Relaxed surfaces of Au2GaAsGe3 (Pmma)

Miller indices refer to the conventional cell with roughly a = 4.0 Å, b = 4.0 Å, c = 18.7 Å. A slab's termination, or an adsorbate's site, needn't be the most stable one. Unless it was free, the lattice is the bulk crystal's, which may come from another functional.

A (001) slab with O2H added as an adsorbate (As4Au8Ga4Ge12HO2), relaxed in RPBE with the first 22 atoms held:
31
Lattice="4.0057 4.1269 0 -4.0057 4.1269 0 0 0 31.8684" pbc="T T F"
Au 0 1.032 6.042
Au 0 5.159 6.042
Au -2.003 3.095 6.228
Au 2.003 3.095 6.228
Ga 0 3.095 7.868
Ga 0 7.222 7.868
As 0 1.032 9.47
As 0 5.159 9.47
Ge -2.003 5.159 11.026
Ge 2.003 5.159 11.026
Ge -2.003 3.095 12.472
Ge 2.003 3.095 12.472
Ge 0 3.095 13.96
Ge 0 7.222 13.96
Ge 0 1.032 15.408
Ge 0 5.159 15.408
Ge -2.003 5.159 16.896
Ge 2.003 5.159 16.896
Ge -2.003 3.095 18.342
Ge 2.003 3.095 18.342
As 0 3.095 19.898
As 0 7.222 19.898
Ga 0.025 1.019 21.502
Ga -0.013 5.249 21.582
Au -2.035 6.127 22.912
Au -0.605 3.241 23.138
Au 2.014 4.846 23.09
Au -3.396 3.541 23.436
O 0.909 6.326 25.157
O -0.361 5.906 25.729
H -0.162 4.977 25.963
